Relaxed structures from a DFT study of a vacancy of Se in free-standing monolayer 2H-MoSe2

They can include metastable forms and reference structures, such as a clean host or a free molecule. Learned potentials proposed many of the starting structures, and made any amorphous part.

A slab (Mo81Se161, charge -2, net moment 2 μB), relaxed in r2SCAN+rVV10:
242
Lattice="29.733 0 0 -14.8665 25.7495 0 0 0 19" pbc="T T F"
Se 0 1.907 7.711
Se 3.325 1.901 7.807
Se 26.408 1.901 7.807
Se -1.658 4.79 7.807
Se 1.657 4.79 7.807
Se -13.199 24.78 7.807
Se 13.199 24.78 7.807
Se 6.617 1.903 7.902
Se 9.916 1.904 7.947
Se 19.817 1.904 7.947
Se 23.116 1.903 7.902
Se 4.957 4.769 7.892
Se 8.261 4.766 7.937
Se 21.472 4.766 7.938
Se 24.776 4.77 7.892
Se -3.305 7.64 7.902
Se 3.304 7.64 7.902
Se 6.606 7.632 7.937
Se 23.127 7.632 7.938
Se 0 7.656 7.878
Se -4.955 10.496 7.947
Se -1.653 10.509 7.928
Se 1.653 10.509 7.927
Se 4.955 10.496 7.946
Se -9.906 19.071 7.946
Se 9.906 19.071 7.946
Se 13.212 19.074 7.937
Se 16.521 19.074 7.938
Se -11.555 21.929 7.902
Se -8.244 21.925 7.928
Se 8.244 21.925 7.927
Se 11.554 21.929 7.902
Se 14.866 21.933 7.892
Se -9.888 24.783 7.878
Se -6.591 24.788 7.927
Se 6.591 24.788 7.927
Se 9.888 24.783 7.878
Se 13.216 1.905 7.965
Se 16.517 1.905 7.965
Se 11.564 4.766 7.963
Se 14.866 4.767 7.972
Se 18.169 4.767 7.964
Se 9.91 7.629 7.963
Se 13.214 7.629 7.975
Se 16.519 7.629 7.975
Se 19.823 7.629 7.963
Se 8.258 10.492 7.963
Se 11.562 10.491 7.975
Se 14.867 10.491 7.979
Se 18.171 10.491 7.975
Se 21.475 10.492 7.964
Se -6.606 13.354 7.965
Se -3.304 13.36 7.956
Se 0 13.364 7.951
Se 3.304 13.36 7.955
Se 6.606 13.354 7.965
Se 9.91 13.352 7.972
Se 13.214 13.352 7.975
Se 16.519 13.352 7.975
Se 19.823 13.352 7.972
Se -8.256 16.212 7.965
Se -4.953 16.214 7.964
Se -1.651 16.218 7.963
Se 1.651 16.218 7.963
Se 4.953 16.214 7.964
Se 8.257 16.212 7.965
Se 11.561 16.213 7.963
Se 14.867 16.214 7.963
Se 18.172 16.213 7.964
Se -6.6 19.069 7.956
Se -3.299 19.072 7.963
Se 0 19.074 7.966
Se 3.299 19.072 7.963
Se 6.6 19.069 7.955
Se -4.944 21.928 7.951
Se -1.648 21.932 7.963
Se 1.648 21.931 7.963
Se 4.945 21.928 7.951
Se -3.296 24.792 7.956
Se 0 24.793 7.964
Se 3.296 24.792 7.956
Mo 0 0.043 9.384
Mo -1.615 2.84 9.384
Mo 1.615 2.839 9.384
Mo 3.295 0.005 9.487
Mo 26.438 0.005 9.487
Mo 4.932 2.85 9.525
Mo 24.801 2.85 9.525
Mo -3.282 5.707 9.525
Mo 0 5.713 9.487
Mo 3.282 5.707 9.525
Mo -13.217 22.915 9.525
Mo 13.217 22.914 9.525
Mo 8.246 2.853 9.586
Mo 11.558 2.856 9.615
Mo 14.866 2.857 9.624
Mo 18.175 2.856 9.615
Mo 21.487 2.853 9.586
Mo 6.592 5.713 9.577
Mo 9.902 5.716 9.611
Mo 13.212 5.718 9.627
Mo 16.521 5.718 9.627
Mo 19.831 5.716 9.611
Mo 23.141 5.713 9.578
Mo -4.942 8.576 9.586
Mo -1.646 8.584 9.558
Mo 1.646 8.584 9.558
Mo 4.942 8.576 9.586
Mo 8.249 8.578 9.611
Mo 11.558 8.58 9.628
Mo 14.867 8.581 9.633
Mo 18.175 8.58 9.628
Mo 21.484 8.579 9.611
Mo -6.6 11.442 9.615
Mo -3.299 11.446 9.601
Mo 0 11.448 9.592
Mo 3.299 11.446 9.6
Mo 6.6 11.442 9.615
Mo 9.906 11.444 9.627
Mo 13.213 11.445 9.633
Mo 16.52 11.445 9.633
Mo 19.827 11.444 9.627
Mo -8.256 14.307 9.624
Mo -4.952 14.307 9.619
Mo -1.651 14.308 9.614
Mo 1.651 14.308 9.614
Mo 4.952 14.307 9.619
Mo 8.256 14.307 9.624
Mo 11.561 14.31 9.627
Mo 14.866 14.311 9.628
Mo 18.172 14.31 9.627
Mo -9.909 17.173 9.615
Mo -6.604 17.169 9.619
Mo -3.302 17.167 9.622
Mo 0 17.168 9.622
Mo 3.302 17.167 9.621
Mo 6.604 17.169 9.619
Mo 9.909 17.173 9.615
Mo 13.214 17.177 9.611
Mo 16.519 17.177 9.611
Mo -11.563 20.043 9.586
Mo -8.255 20.031 9.601
Mo -4.952 20.027 9.614
Mo -1.651 20.027 9.622
Mo 1.651 20.027 9.622
Mo 4.953 20.027 9.614
Mo 8.255 20.031 9.6
Mo 11.563 20.042 9.586
Mo 14.866 20.045 9.577
Mo -9.908 22.893 9.558
Mo -6.604 22.887 9.592
Mo -3.302 22.886 9.614
Mo 0 22.886 9.622
Mo 3.302 22.886 9.614
Mo 6.604 22.887 9.592
Mo 9.907 22.893 9.558
Mo -8.261 25.744 9.558
Mo -4.957 25.745 9.601
Mo -1.652 25.746 9.619
Mo 1.652 25.746 9.619
Mo 4.957 25.745 9.601
Mo 8.261 25.744 9.558
Se 3.179 1.906 11.13
Se 26.554 1.906 11.13
Se -1.588 4.661 11.13
Se 1.588 4.661 11.13
Se -13.276 24.905 11.13
Se 13.276 24.904 11.13
Se 6.555 1.901 11.214
Se 23.178 1.901 11.214
Se 4.906 4.74 11.197
Se 24.827 4.74 11.197
Se 8.227 4.755 11.247
Se 21.506 4.755 11.247
Se -3.272 7.587 11.214
Se 0 7.582 11.187
Se 3.272 7.587 11.214
Se 6.58 7.609 11.247
Se 23.153 7.609 11.248
Se -1.644 10.468 11.241
Se 1.644 10.468 11.241
Se 13.219 19.108 11.247
Se 16.514 19.108 11.247
Se -11.584 21.984 11.214
Se -8.275 21.953 11.241
Se 8.275 21.953 11.241
Se 11.584 21.983 11.214
Se 14.866 21.991 11.197
Se -9.952 24.82 11.187
Se -6.631 24.801 11.241
Se 6.631 24.801 11.241
Se 9.952 24.819 11.187
Se 9.886 1.902 11.257
Se 13.207 1.904 11.276
Se 16.526 1.904 11.276
Se 19.847 1.902 11.257
Se 11.548 4.761 11.274
Se 14.866 4.763 11.282
Se 18.185 4.761 11.274
Se 9.893 7.619 11.272
Se 13.209 7.624 11.285
Se 16.524 7.624 11.285
Se 19.84 7.619 11.272
Se -4.939 10.472 11.257
Se 4.939 10.472 11.256
Se 8.245 10.481 11.274
Se 11.555 10.488 11.285
Se 14.867 10.491 11.289
Se 18.178 10.488 11.285
Se 21.488 10.481 11.274
Se -6.6 13.347 11.276
Se -3.298 13.343 11.268
Se 0 13.341 11.264
Se 3.298 13.343 11.268
Se 6.6 13.347 11.276
Se 9.906 13.354 11.282
Se 13.213 13.359 11.285
Se 16.52 13.359 11.285
Se 19.827 13.354 11.282
Se -8.26 16.221 11.276
Se -4.954 16.213 11.277
Se -1.651 16.21 11.277
Se 1.651 16.21 11.277
Se 4.954 16.213 11.277
Se 8.26 16.221 11.276
Se 11.564 16.229 11.274
Se 14.866 16.233 11.272
Se 18.169 16.23 11.274
Se -9.919 19.098 11.256
Se -6.612 19.083 11.268
Se -3.306 19.076 11.277
Se 0 19.074 11.28
Se 3.306 19.076 11.277
Se 6.612 19.083 11.268
Se 9.919 19.098 11.256
Se -4.965 21.94 11.264
Se -1.655 21.936 11.277
Se 1.655 21.936 11.277
Se 4.965 21.94 11.264
Se -3.314 24.796 11.269
Se 0 24.795 11.277
Se 3.314 24.796 11.268
